Relaxed structures from a DFT study of these cases:
- bis(diethylamino)silane adsorbed on a full inhibitor layer of (dimethylamino)trimethylsilane (bound by SiMe3(NMe2) → SiC5H14N* + ½ H2; 1.9 per nm²) on bare Ru(0001)
- the reaction SiH2(NEt2)2 → SiH(NEt2)2* + H* (SiH2(NEt2)2 = bis(diethylamino)silane) at a full inhibitor layer of (dimethylamino)trimethylsilane (bound by SiMe3(NMe2) → SiC5H14N* + ½ H2; 1.9 per nm²) on bare Ru(0001)
- the reaction SiH2(NEt2)2 → SiH2(NEt2)2* (between the inhibitors; SiH2(NEt2)2 = bis(diethylamino)silane) at a full inhibitor layer of (dimethylamino)trimethylsilane (bound by SiMe3(NMe2) → SiC5H14N* + ½ H2; 1.9 per nm²) on bare Ru(0001)
- the reaction SiH2(NEt2)2 → C8H21N2Si* + H* (by C-H scission; SiH2(NEt2)2 = bis(diethylamino)silane) at a full inhibitor layer of (dimethylamino)trimethylsilane (bound by SiMe3(NMe2) → SiC5H14N* + ½ H2; 1.9 per nm²) on bare Ru(0001)
- the reaction [C5H14NSi]* + SiH2(NEt2)2 → NEt2* + [C5H14NSi]SiH2(NEt2)* (SiH2(NEt2)2 = bis(diethylamino)silane) at a full inhibitor layer of (dimethylamino)trimethylsilane (bound by SiMe3(NMe2) → SiC5H14N* + ½ H2; 1.9 per nm²) on bare Ru(0001)
- bis(diethylamino)silane adsorbed on a full inhibitor layer of (dimethylamino)trimethylsilane (bound by SiMe3(NMe2) → SiC5H14N* + ½ H2; 1.9 per nm²), less one molecule per cell, on bare Ru(0001)
- the reaction SiH2(NEt2)2 → SiH(NEt2)2* + H* (SiH2(NEt2)2 = bis(diethylamino)silane) at a full inhibitor layer of (dimethylamino)trimethylsilane (bound by SiMe3(NMe2) → SiC5H14N* + ½ H2; 1.9 per nm²), less one molecule per cell, on bare Ru(0001)

They can include metastable forms and reference structures, such as a clean host or a free molecule. Learned potentials proposed many of the starting structures, and made any amorphous part.

A slab (C15H42N3Ru100Si3), relaxed in r2SCAN+rVV10 with the first 50 atoms held:
163
Lattice="13.485 0 0 -6.7425 11.6784 0 0 0 25" pbc="T T F"
Ru 0 1.557 6
Ru 2.697 1.557 6
Ru 5.394 1.557 6
Ru 8.091 1.557 6
Ru 10.788 1.557 6
Ru -1.349 3.893 6
Ru 1.348 3.893 6
Ru 4.045 3.893 6
Ru 6.742 3.893 6
Ru 9.439 3.893 6
Ru -2.697 6.229 6
Ru 0 6.229 6
Ru 2.697 6.229 6
Ru 5.394 6.229 6
Ru 8.091 6.229 6
Ru -4.046 8.564 6
Ru -1.349 8.564 6
Ru 1.348 8.564 6
Ru 4.045 8.564 6
Ru 6.742 8.564 6
Ru -5.394 10.9 6
Ru -2.697 10.9 6
Ru 0 10.9 6
Ru 2.697 10.9 6
Ru 5.394 10.9 6
Ru 1.348 0.779 8.126
Ru 4.045 0.779 8.126
Ru 6.742 0.779 8.126
Ru 9.439 0.779 8.126
Ru 12.136 0.779 8.126
Ru 0 3.114 8.126
Ru 2.697 3.114 8.126
Ru 5.394 3.114 8.126
Ru 8.091 3.114 8.126
Ru 10.788 3.114 8.126
Ru -1.349 5.45 8.126
Ru 1.348 5.45 8.126
Ru 4.045 5.45 8.126
Ru 6.742 5.45 8.126
Ru 9.439 5.45 8.126
Ru -2.697 7.786 8.126
Ru 0 7.786 8.126
Ru 2.697 7.786 8.126
Ru 5.394 7.786 8.126
Ru 8.091 7.786 8.126
Ru -4.046 10.121 8.126
Ru -1.349 10.121 8.126
Ru 1.348 10.121 8.126
Ru 4.045 10.121 8.126
Ru 6.742 10.121 8.126
Ru 2.69 1.578 10.249
Ru 5.397 1.569 10.247
Ru 8.094 1.555 10.244
Ru -1.347 3.89 10.246
Ru 4.042 3.9 10.243
Ru 6.74 3.901 10.248
Ru 5.397 6.224 10.246
Ru 8.078 6.224 10.217
Ru -4.047 8.571 10.248
Ru -1.349 8.561 10.222
Ru 4.039 8.569 10.243
Ru 0 1.563 10.265
Ru 10.787 1.558 10.255
Ru 1.342 3.893 10.263
Ru 9.436 3.898 10.266
Ru -2.702 6.225 10.258
Ru 0 6.226 10.258
Ru 2.7 6.228 10.256
Ru 1.342 8.571 10.257
Ru 6.743 8.571 10.256
Ru -5.397 10.906 10.253
Ru -2.696 10.888 10.258
Ru 0.012 10.887 10.255
Ru 2.689 10.893 10.255
Ru 5.395 10.9 10.259
Ru 12.113 0.748 12.292
Ru 1.387 0.78 12.332
Ru 4.047 0.763 12.272
Ru 6.731 0.781 12.298
Ru 9.462 0.803 12.289
Ru 8.106 3.08 12.302
Ru 10.752 3.112 12.281
Ru 5.407 3.159 12.308
Ru -1.359 5.48 12.29
Ru 1.358 5.48 12.3
Ru 4.057 5.456 12.292
Ru 9.435 5.455 12.328
Ru -2.666 7.818 12.287
Ru -0.023 7.761 12.287
Ru 2.714 7.762 12.289
Ru 5.355 7.809 12.292
Ru 8.089 7.801 12.33
Ru -4.066 10.095 12.296
Ru 4.081 10.113 12.292
Ru 6.738 10.123 12.305
Ru -1.353 10.159 12.342
Ru -0.069 3.133 12.392
Ru 2.679 3.101 12.353
Ru 6.738 5.456 12.377
Ru 1.386 10.086 12.406
C 7.978 6.204 13.964
C -1.114 11.417 14.087
H 6.391 0.597 14.201
C 2.362 2.056 14.201
H 9.026 5.751 14.191
H 8.145 7.339 14.181
H 1.742 1.095 14.278
H 4.716 0.157 14.55
H 5.659 3.059 14.472
H 1.48 5.61 14.649
H 11.557 1.719 14.681
H 3.313 1.765 14.669
N -0.306 3.073 14.712
N 1.415 10.065 14.732
H 8.156 2.834 14.773
H -0.786 5.142 14.84
H -0.868 7.805 14.786
H 3.263 11.075 14.84
H 8.594 0.465 14.86
H -0.343 0.948 14.885
H -2.173 4.043 14.868
H 1.48 7.95 14.913
H 3.059 8.751 14.916
H 4.784 6.466 15.09
C -0.945 1.817 15.163
C -1.144 4.18 15.218
C 2.243 11.189 15.224
Si 1.394 3.177 15.316
C 2.023 8.826 15.267
Si -0.312 10.22 15.276
C 5.641 3.449 15.531
C 1.834 4.983 15.482
H 2.915 5.122 15.528
H 4.786 4.117 15.609
Si 7.132 5.808 15.619
H 5.746 7.821 15.648
C -1.082 8.544 15.564
H -2.171 8.664 15.577
C 8 3.221 15.805
C 5.545 6.758 15.819
N 6.863 4.11 15.879
H 8.919 3.728 16.104
H 5.476 2.569 16.167
H 12.394 1.819 16.251
H -1.147 4.202 16.319
H 2.278 11.205 16.322
H 1.399 5.386 16.404
H 2.029 8.833 16.368
H 7.857 2.352 16.46
H -0.767 8.146 16.535
H 9.338 5.918 16.809
H 5.143 6.644 16.831
H 8.494 7.458 16.845
C 8.352 6.377 16.926
H 6.771 0.38 16.967
C -0.316 11.023 16.979
H 1.278 1.418 17.108
C 1.457 2.494 17.068
H -1.346 11.023 17.352
H 2.458 2.675 17.473
H 0.748 2.985 17.741
H 0.287 10.471 17.706
H 7.991 6.156 17.933

A slab (C18H50N4Ru100Si3), relaxed in r2SCAN+rVV10 with the first 50 atoms held:
175
Lattice="13.485 0 0 -6.7425 11.6784 0 0 0 25" pbc="T T F"
Ru 0 1.557 6
Ru 2.697 1.557 6
Ru 5.394 1.557 6
Ru 8.091 1.557 6
Ru 10.788 1.557 6
Ru -1.349 3.893 6
Ru 1.348 3.893 6
Ru 4.045 3.893 6
Ru 6.742 3.893 6
Ru 9.439 3.893 6
Ru -2.697 6.229 6
Ru 0 6.229 6
Ru 2.697 6.229 6
Ru 5.394 6.229 6
Ru 8.091 6.229 6
Ru -4.046 8.564 6
Ru -1.349 8.564 6
Ru 1.348 8.564 6
Ru 4.045 8.564 6
Ru 6.742 8.564 6
Ru -5.394 10.9 6
Ru -2.697 10.9 6
Ru 0 10.9 6
Ru 2.697 10.9 6
Ru 5.394 10.9 6
Ru 1.348 0.779 8.126
Ru 4.045 0.779 8.126
Ru 6.742 0.779 8.126
Ru 9.439 0.779 8.126
Ru 12.136 0.779 8.126
Ru 0 3.114 8.126
Ru 2.697 3.114 8.126
Ru 5.394 3.114 8.126
Ru 8.091 3.114 8.126
Ru 10.788 3.114 8.126
Ru -1.349 5.45 8.126
Ru 1.348 5.45 8.126
Ru 4.045 5.45 8.126
Ru 6.742 5.45 8.126
Ru 9.439 5.45 8.126
Ru -2.697 7.786 8.126
Ru 0 7.786 8.126
Ru 2.697 7.786 8.126
Ru 5.394 7.786 8.126
Ru 8.091 7.786 8.126
Ru -4.046 10.121 8.126
Ru -1.349 10.121 8.126
Ru 1.348 10.121 8.126
Ru 4.045 10.121 8.126
Ru 6.742 10.121 8.126
Ru 2.692 1.571 10.229
Ru -1.348 3.892 10.249
Ru 4.044 3.897 10.231
Ru 6.75 3.891 10.24
Ru 9.436 3.891 10.243
Ru -2.694 6.229 10.243
Ru 5.39 6.232 10.233
Ru 8.09 6.237 10.237
Ru -1.348 8.567 10.245
Ru 4.04 8.571 10.248
Ru -5.397 10.894 10.246
Ru -0.003 1.563 10.258
Ru 5.392 1.559 10.254
Ru 8.089 1.56 10.255
Ru 10.794 1.558 10.261
Ru 1.346 3.892 10.253
Ru 0.003 6.223 10.26
Ru 2.695 6.23 10.258
Ru -4.054 8.555 10.256
Ru 1.346 8.574 10.262
Ru 6.747 8.553 10.258
Ru -2.685 10.893 10.263
Ru 0.007 10.884 10.258
Ru 2.691 10.891 10.254
Ru 5.391 10.902 10.26
Ru 1.359 0.764 12.305
Ru 4.023 0.798 12.295
Ru 6.749 0.816 12.273
Ru 9.46 0.806 12.291
Ru 12.124 0.758 12.294
Ru 2.701 3.099 12.347
Ru 5.417 3.098 12.29
Ru 8.087 3.083 12.301
Ru 10.774 3.09 12.288
Ru -1.334 5.466 12.284
Ru 1.362 5.472 12.287
Ru 4.02 5.455 12.288
Ru -2.676 7.8 12.285
Ru -0.006 7.761 12.305
Ru 2.712 7.755 12.29
Ru 5.348 7.804 12.286
Ru -4.052 10.105 12.281
Ru 4.079 10.123 12.29
Ru 6.731 10.122 12.296
Ru -0.025 3.14 12.399
Ru 6.659 5.426 12.385
Ru 9.513 5.426 12.399
Ru 8.077 7.825 12.397
Ru 1.374 10.132 12.402
Ru -1.362 10.152 12.358
C 2.52 1.747 14.041
H 6.2 5.57 13.973
H 9.883 5.59 14.021
H 1.747 0.891 14.179
Si 8.076 5.713 14.227
H 3.441 1.307 14.479
H 0.288 7.409 14.547
C -1.457 10.594 14.459
H 9.439 0.325 14.615
N 0.014 3.117 14.738
N 8.056 7.492 14.666
H -3.347 7.659 14.698
H 6.953 10.021 14.678
N 1.492 10.259 14.702
H -1.384 11.673 14.672
H 7.701 0.634 14.847
H 11.634 2.135 14.836
H 5.975 7.657 14.804
H 3.545 9.783 14.824
H -0.459 1.047 14.888
H -1.571 4.497 14.923
H 0.036 5.225 14.943
H 2.313 5.349 14.851
H 2.468 8.381 14.889
H -2.425 10.271 14.866
H -4.201 9.123 15.128
C 1.78 11.645 15.118
C -0.837 2.013 15.234
H 5.959 3 15.211
H 9.895 3.871 15.199
C 2.588 9.416 15.218
Si 1.746 2.923 15.264
C -0.545 4.371 15.283
C -4.198 8.037 15.281
C -0.152 7.891 15.438
C 6.849 7.97 15.389
Si -0.116 9.755 15.388
H 8.66 2.698 15.537
H -1.178 7.525 15.52
H 3.634 4.444 15.551
C 2.548 4.578 15.59
C 6.789 9.468 15.617
N 8.069 4.728 15.662
C 9.054 3.671 15.865
H 5.798 9.739 15.986
H 6.129 5.336 16.113
H 8.696 0.028 16.203
H -0.883 2.013 16.332
C 6.164 3.203 16.27
H 0.414 7.518 16.299
H 2.629 9.448 16.318
H 7.529 9.817 16.339
H -0.561 4.354 16.385
C 6.835 4.565 16.432
H 6.784 7.459 16.359
H 2.279 4.94 16.589
H 6.787 2.391 16.654
H 5.221 3.183 16.822
C -3.995 7.7 16.752
H 1.369 1.031 16.88
C 1.735 2.059 16.937
H 9.49 6.621 16.905
H -3.035 8.104 17.084
C -0.143 10.309 17.192
H 2.763 2.021 17.312
C 9.553 3.558 17.299
H -0.234 11.393 17.293
H 10.32 2.782 17.363
H 8.715 8.133 17.388
H 7.029 4.754 17.497
H 9.99 4.498 17.641
H 1.139 2.593 17.683
H -1.022 9.867 17.67
H 0.731 9.984 17.764
H 8.753 3.286 17.991

A slab (C18H50N4Ru100Si3), relaxed in r2SCAN+rVV10 with the first 50 atoms held:
175
Lattice="13.485 0 0 -6.7425 11.6784 0 0 0 25" pbc="T T F"
Ru 0 1.557 6
Ru 2.697 1.557 6
Ru 5.394 1.557 6
Ru 8.091 1.557 6
Ru 10.788 1.557 6
Ru -1.349 3.893 6
Ru 1.348 3.893 6
Ru 4.045 3.893 6
Ru 6.742 3.893 6
Ru 9.439 3.893 6
Ru -2.697 6.229 6
Ru 0 6.229 6
Ru 2.697 6.229 6
Ru 5.394 6.229 6
Ru 8.091 6.229 6
Ru -4.046 8.564 6
Ru -1.349 8.564 6
Ru 1.348 8.564 6
Ru 4.045 8.564 6
Ru 6.742 8.564 6
Ru -5.394 10.9 6
Ru -2.697 10.9 6
Ru 0 10.9 6
Ru 2.697 10.9 6
Ru 5.394 10.9 6
Ru 1.348 0.779 8.126
Ru 4.045 0.779 8.126
Ru 6.742 0.779 8.126
Ru 9.439 0.779 8.126
Ru 12.136 0.779 8.126
Ru 0 3.114 8.126
Ru 2.697 3.114 8.126
Ru 5.394 3.114 8.126
Ru 8.091 3.114 8.126
Ru 10.788 3.114 8.126
Ru -1.349 5.45 8.126
Ru 1.348 5.45 8.126
Ru 4.045 5.45 8.126
Ru 6.742 5.45 8.126
Ru 9.439 5.45 8.126
Ru -2.697 7.786 8.126
Ru 0 7.786 8.126
Ru 2.697 7.786 8.126
Ru 5.394 7.786 8.126
Ru 8.091 7.786 8.126
Ru -4.046 10.121 8.126
Ru -1.349 10.121 8.126
Ru 1.348 10.121 8.126
Ru 4.045 10.121 8.126
Ru 6.742 10.121 8.126
Ru 8.097 1.549 10.239
Ru 2.695 1.562 10.238
Ru 5.392 1.563 10.249
Ru 10.782 1.562 10.249
Ru 6.746 3.875 10.208
Ru -2.698 6.232 10.246
Ru -0.002 6.229 10.245
Ru 5.394 6.227 10.235
Ru 8.088 6.24 10.249
Ru -1.351 8.557 10.228
Ru 4.039 8.569 10.238
Ru 5.385 10.891 10.242
Ru 0.009 1.575 10.253
Ru -1.337 3.891 10.25
Ru 1.346 3.886 10.257
Ru 4.049 3.899 10.255
Ru 9.434 3.895 10.261
Ru 2.702 6.236 10.261
Ru -4.05 8.564 10.262
Ru 1.343 8.572 10.269
Ru 6.748 8.554 10.277
Ru -5.386 10.915 10.263
Ru -2.694 10.887 10.258
Ru 0.005 10.885 10.251
Ru 2.693 10.899 10.261
Ru 1.303 0.783 12.344
Ru 4.027 0.775 12.294
Ru 6.711 0.796 12.296
Ru 9.453 0.808 12.289
Ru 12.136 0.765 12.299
Ru 2.727 3.126 12.288
Ru 5.367 3.127 12.286
Ru 8.118 3.084 12.309
Ru 10.766 3.124 12.289
Ru 4.008 5.434 12.308
Ru 9.482 5.433 12.299
Ru -1.361 5.487 12.28
Ru 1.365 5.479 12.291
Ru -2.675 7.79 12.289
Ru -0.014 7.763 12.294
Ru 2.684 7.769 12.294
Ru -4.039 10.111 12.302
Ru 4.043 10.118 12.28
Ru 6.754 10.139 12.285
Ru -1.353 10.162 12.34
Ru 0 3.175 12.402
Ru 6.728 5.415 12.351
Ru 5.363 7.811 12.427
Ru 8.122 7.8 12.401
Ru 1.389 10.121 12.405
H 7.974 4.612 13.366
C 0.08 0.421 14.091
H 5.383 8.08 14.102
C -1.158 11.447 14.069
H 12.43 0.643 14.184
H 6.309 0.664 14.184
Si 6.398 6.626 14.292
H 4.655 0.179 14.515
H 6.89 11.102 14.55
H 4.692 4.473 14.649
H 9.119 5.853 14.634
N -0.067 3.277 14.734
N 7.909 7.556 14.735
H -4.052 9.86 14.65
N 1.441 10.26 14.719
H 3.189 11.442 14.74
H 8.429 0.699 14.831
H 3.021 2.434 14.836
H 11.4 2.601 14.846
H -1.88 4.358 14.781
H -0.596 7.849 14.797
H 1.718 4.418 14.916
H 0.219 5.359 14.896
H 1.707 8.163 14.945
H 3.192 9.115 14.934
H -3.51 7.331 14.985
H 6.913 9.344 14.999
C -1.464 3.432 15.196
C 9.064 6.774 15.23
C 2.179 11.461 15.17
Si 0.652 1.716 15.301
C 0.684 4.437 15.264
C 2.156 9.098 15.284
Si -0.285 10.308 15.269
H 6.719 3.341 15.468
C 7.722 8.806 15.497
C 2.47 1.946 15.647
C -0.855 8.561 15.588
C -4.535 9.683 15.626
C 5.027 4.653 15.681
N 5.765 5.913 15.742
H -1.943 8.548 15.665
H 2.932 0.966 15.794
H -4.823 10.65 16.042
H 5.269 2.543 16.105
C 5.861 3.462 16.136
H -1.515 3.482 16.292
H 4.111 4.738 16.282
H -3.789 9.247 16.292
H 2.265 11.481 16.265
H 0.665 4.45 16.365
H 2.156 9.133 16.384
H -0.442 8.207 16.538
H 4.66 8.376 16.506
H 7.362 8.584 16.51
H 2.607 2.522 16.568
C 9.066 6.377 16.7
H 6.662 0.517 16.921
H 12.318 1.06 16.912
H 8.25 5.69 16.925
H 10.009 5.865 16.912
H 3.567 7.038 16.861
C -0.104 1.299 16.978
C -0.347 11.137 16.959
C 5.667 6.547 17.053
H 6.232 3.597 17.156
C 4.501 7.519 17.164
H 6.596 7.062 17.298
H -1.373 11.072 17.336
H 0.404 0.418 17.384
H 9.003 7.235 17.373
H 0.021 2.104 17.708
H 0.297 10.645 17.693
H 5.567 5.757 17.806
H 4.386 7.889 18.186

A slab (C18H50N4Ru100Si3), relaxed in r2SCAN+rVV10 with the first 50 atoms held:
175
Lattice="13.485 0 0 -6.7425 11.6784 0 0 0 25" pbc="T T F"
Ru 0 1.557 6
Ru 2.697 1.557 6
Ru 5.394 1.557 6
Ru 8.091 1.557 6
Ru 10.788 1.557 6
Ru -1.349 3.893 6
Ru 1.348 3.893 6
Ru 4.045 3.893 6
Ru 6.742 3.893 6
Ru 9.439 3.893 6
Ru -2.697 6.229 6
Ru 0 6.229 6
Ru 2.697 6.229 6
Ru 5.394 6.229 6
Ru 8.091 6.229 6
Ru -4.046 8.564 6
Ru -1.349 8.564 6
Ru 1.348 8.564 6
Ru 4.045 8.564 6
Ru 6.742 8.564 6
Ru -5.394 10.9 6
Ru -2.697 10.9 6
Ru 0 10.9 6
Ru 2.697 10.9 6
Ru 5.394 10.9 6
Ru 1.348 0.779 8.126
Ru 4.045 0.779 8.126
Ru 6.742 0.779 8.126
Ru 9.439 0.779 8.126
Ru 12.136 0.779 8.126
Ru 0 3.114 8.126
Ru 2.697 3.114 8.126
Ru 5.394 3.114 8.126
Ru 8.091 3.114 8.126
Ru 10.788 3.114 8.126
Ru -1.349 5.45 8.126
Ru 1.348 5.45 8.126
Ru 4.045 5.45 8.126
Ru 6.742 5.45 8.126
Ru 9.439 5.45 8.126
Ru -2.697 7.786 8.126
Ru 0 7.786 8.126
Ru 2.697 7.786 8.126
Ru 5.394 7.786 8.126
Ru 8.091 7.786 8.126
Ru -4.046 10.121 8.126
Ru -1.349 10.121 8.126
Ru 1.348 10.121 8.126
Ru 4.045 10.121 8.126
Ru 6.742 10.121 8.126
Ru 2.69 1.571 10.227
Ru -1.347 3.888 10.248
Ru 4.043 3.896 10.231
Ru 6.746 3.886 10.238
Ru 9.436 3.896 10.232
Ru -2.69 6.228 10.235
Ru 5.387 6.234 10.235
Ru 8.099 6.231 10.247
Ru -1.348 8.567 10.24
Ru 4.039 8.57 10.248
Ru -5.397 10.893 10.247
Ru -0.005 1.562 10.257
Ru 5.392 1.56 10.255
Ru 8.088 1.558 10.255
Ru 10.792 1.556 10.26
Ru 1.345 3.893 10.252
Ru 0.006 6.225 10.252
Ru 2.695 6.23 10.255
Ru -4.054 8.557 10.257
Ru 1.347 8.576 10.263
Ru 6.745 8.554 10.258
Ru -2.686 10.892 10.262
Ru 0.006 10.886 10.257
Ru 2.69 10.891 10.255
Ru 5.389 10.903 10.261
Ru 1.356 0.764 12.304
Ru 4.022 0.798 12.295
Ru 6.746 0.818 12.276
Ru 9.461 0.807 12.291
Ru 12.123 0.763 12.294
Ru 2.701 3.099 12.345
Ru 5.417 3.099 12.289
Ru 8.09 3.091 12.299
Ru 10.764 3.105 12.289
Ru -1.327 5.45 12.301
Ru 1.348 5.474 12.283
Ru 4.016 5.455 12.288
Ru -2.683 7.807 12.302
Ru 0 7.768 12.3
Ru 2.711 7.753 12.29
Ru 5.345 7.805 12.286
Ru -4.049 10.1 12.282
Ru 4.074 10.124 12.289
Ru 6.729 10.127 12.298
Ru -0.023 3.14 12.399
Ru 6.66 5.429 12.364
Ru 9.466 5.425 12.393
Ru 8.069 7.823 12.399
Ru -1.365 10.149 12.354
Ru 1.37 10.135 12.403
H -2.724 6.133 13.392
C 2.532 1.725 14.026
H 6.309 5.547 14.003
H 1.748 0.878 14.172
Si 8.081 5.72 14.242
H 3.451 1.274 14.461
H 0.251 7.396 14.536
C -1.475 10.579 14.457
H 9.416 0.334 14.617
H 6.881 10.024 14.642
N 0.048 3.114 14.747
N 8 7.506 14.675
N 1.477 10.263 14.702
H -1.411 11.658 14.673
H 2.394 5.319 14.843
H 5.912 7.649 14.756
H -3.41 7.662 14.799
H 3.531 9.793 14.822
H 7.678 0.637 14.85
H -0.451 1.05 14.889
H 11.656 2.157 14.863
H 2.458 8.388 14.891
H -2.44 10.243 14.86
H -1.518 4.511 14.981
H 0.096 5.22 14.958
C 1.76 11.65 15.12
C -0.812 2.019 15.246
H 9.947 3.965 15.156
H -4.267 9.143 15.156
C 2.576 9.424 15.219
Si 1.781 2.905 15.261
H 6.051 2.98 15.284
C -0.485 4.371 15.312
C -4.279 8.061 15.333
C -0.162 7.886 15.437
C 6.769 7.975 15.361
Si -0.128 9.749 15.386
H -1.188 7.526 15.547
H 8.789 2.744 15.599
H 3.69 4.392 15.564
C 2.607 4.547 15.589
C 6.693 9.473 15.578
N 8.117 4.753 15.688
C 9.154 3.745 15.875
H 5.692 9.743 15.918
H 8.676 0.031 16.205
H 6.18 5.32 16.19
H -0.844 2.011 16.344
C 6.266 3.188 16.339
H 0.425 7.512 16.283
H 6.68 7.469 16.333
H 2.618 9.459 16.318
H 7.413 9.831 16.316
H -0.468 4.35 16.413
C 6.911 4.564 16.491
H 2.333 4.92 16.583
H 6.913 2.391 16.715
C -4.145 7.757 16.82
H 1.405 1.01 16.873
C 1.78 2.034 16.93
H 5.331 3.147 16.904
H 9.295 6.682 16.998
H -3.183 8.132 17.176
C -0.163 10.3 17.19
H 2.812 1.986 17.291
C 9.726 3.704 17.286
H -0.259 11.383 17.293
H 10.506 2.941 17.35
H 8.56 8.233 17.418
H 10.166 4.665 17.562
H 7.125 4.755 17.553
H 1.198 2.569 17.686
H -1.042 9.853 17.663
H 0.71 9.977 17.765
H 8.964 3.457 18.029
